Relaxed surfaces of RuNb3 (Fm-3m)

Miller indices refer to the conventional cell with roughly a = 6.5 Å. A slab's termination, or an adsorbate's site, needn't be the most stable one. Unless it was free, the lattice is the bulk crystal's, which may come from another functional.

A (110) slab (21 Nb and 7 Ru atoms), relaxed in r2SCAN+rVV10:
28
Lattice="4.5354 0 0 0 6.4141 0 0 0 28.3863" pbc="T T F"
Nb 0 3.207 7.308
Nb 2.268 1.585 7.455
Nb 2.268 4.829 7.455
Ru 0 0 7.57
Ru 2.268 3.207 9.6
Nb 2.268 0 9.66
Nb 0 1.617 9.661
Nb 0 4.797 9.661
Ru 0 0 11.914
Nb 2.268 1.6 11.941
Nb 0 3.207 11.912
Nb 2.268 4.814 11.941
Nb 2.268 0 14.193
Nb 0 1.608 14.193
Ru 2.268 3.207 14.193
Nb 0 4.806 14.193
Nb 2.268 1.6 16.445
Nb 2.268 4.814 16.445
Ru 0 0 16.472
Nb 0 3.207 16.474
Nb 2.268 0 18.726
Nb 0 1.617 18.725
Nb 0 4.797 18.725
Ru 2.268 3.207 18.786
Ru 0 0 20.816
Nb 2.268 1.585 20.932
Nb 2.268 4.829 20.932
Nb 0 3.207 21.078

A (331) slab (42 Nb and 14 Ru atoms), relaxed in r2SCAN+rVV10:
56
Lattice="4.5354 0 0 0 19.7695 0 0 0 25.0804" pbc="T T F"
Ru 0 19.532 7.726
Nb 2.268 18.129 7.821
Nb 0 8.207 7.98
Nb 0 16.533 8.083
Nb 2.268 6.699 8.163
Nb 0 5.165 8.588
Nb 2.268 15.038 8.593
Ru 2.268 3.626 9.034
Ru 0 13.531 9.076
Nb 0 2.103 9.163
Nb 2.268 12.023 9.274
Nb 2.268 0.552 9.47
Nb 0 10.431 9.541
Nb 2.268 8.893 9.918
Nb 0 18.7 9.982
Ru 0 7.294 10.32
Ru 2.268 17.176 10.269
Nb 2.268 5.765 10.703
Nb 0 15.62 10.717
Nb 0 4.178 11.063
Nb 2.268 14.075 11.113
Nb 2.268 2.593 11.396
Nb 0 12.477 11.463
Ru 0 1.06 11.726
Ru 2.268 10.962 11.776
Nb 0 9.364 12.123
Nb 2.268 19.256 12.127
Nb 2.268 7.804 12.54
Nb 0 17.688 12.54
Nb 0 6.244 12.957
Nb 2.268 16.121 12.953
Ru 2.268 4.646 13.305
Ru 0 14.548 13.355
Nb 0 3.13 13.618
Nb 2.268 13.014 13.684
Nb 2.268 1.532 13.967
Nb 0 11.429 14.018
Nb 2.268 9.843 14.377
Nb 0 19.757 14.363
Ru 0 8.314 14.76
Ru 2.268 18.201 14.812
Nb 0 16.677 15.099
Nb 2.268 6.715 15.163
Nb 0 5.176 15.54
Nb 2.268 15.055 15.61
Nb 2.268 3.584 15.806
Nb 0 13.504 15.917
Ru 0 2.076 16.004
Ru 2.268 11.981 16.047
Nb 2.268 0.569 16.487
Nb 0 10.442 16.492
Nb 2.268 8.909 16.917
Nb 0 18.844 16.997
Nb 0 7.401 17.101
Nb 2.268 17.247 17.259
Ru 0 15.845 17.355

A (111) slab (24 Nb and 8 Ru atoms), relaxed in r2SCAN+rVV10:
32
Lattice="4.5354 0 0 0 7.8556 0 0 0 29.5926" pbc="T T F"
Nb 0 2.71 7.623
Nb 0 5.225 8.441
Nb 2.268 1.288 8.472
Ru 2.268 3.923 9.261
Ru 0 7.851 9.314
Nb 2.268 6.531 10.067
Nb 0 2.626 10.201
Nb 2.268 1.301 11.081
Nb 0 5.244 11.054
Nb 2.268 3.957 12.024
Nb 0 7.836 12.02
Ru 2.268 6.545 12.922
Ru 0 2.618 12.951
Nb 2.268 1.31 13.884
Nb 0 5.236 13.88
Nb 2.268 3.935 14.802
Nb 0 7.848 14.79
Nb 0 2.618 15.709
Nb 2.268 6.548 15.712
Ru 2.268 1.31 16.641
Ru 0 5.238 16.671
Nb 2.268 3.948 17.573
Nb 0 7.827 17.569
Nb 0 2.627 18.512
Nb 2.268 6.539 18.538
Nb 2.268 1.302 19.392
Nb 0 5.252 19.526
Ru 0 0.005 20.331
Ru 2.268 3.933 20.278
Nb 0 2.64 21.12
Nb 2.268 6.558 21.151
Nb 2.268 1.217 21.969

A (211) slab (24 Nb and 8 Ru atoms), relaxed in r2SCAN+rVV10:
32
Lattice="4.5354 0 0 0 11.1095 0 0 0 23.9449" pbc="T T F"
Nb 2.268 5.671 7.434
Nb 2.268 2.916 7.53
Nb 2.268 8.315 7.58
Ru 2.268 0.006 7.717
Nb 0 1.905 8.62
Nb 0 4.684 8.7
Ru 0 7.441 8.714
Nb 0 10.174 8.659
Nb 2.268 0.938 10.008
Ru 2.268 3.691 9.961
Nb 2.268 6.419 10.032
Nb 2.268 9.2 10.018
Ru 0 0.002 11.244
Nb 0 2.785 11.274
Nb 0 5.536 11.314
Nb 0 8.319 11.306
Nb 2.268 1.87 12.631
Nb 2.268 10.197 12.639
Nb 2.268 4.622 12.671
Ru 2.268 7.404 12.701
Nb 0 0.988 13.913
Nb 0 6.468 13.937
Nb 0 9.315 13.927
Ru 0 3.716 13.984
Nb 2.268 2.723 15.245
Ru 2.268 11.075 15.231
Nb 2.268 5.501 15.325
Nb 2.268 8.342 15.286
Ru 0 7.401 16.228
Nb 0 4.49 16.415
Nb 0 10.201 16.365
Nb 0 1.735 16.511
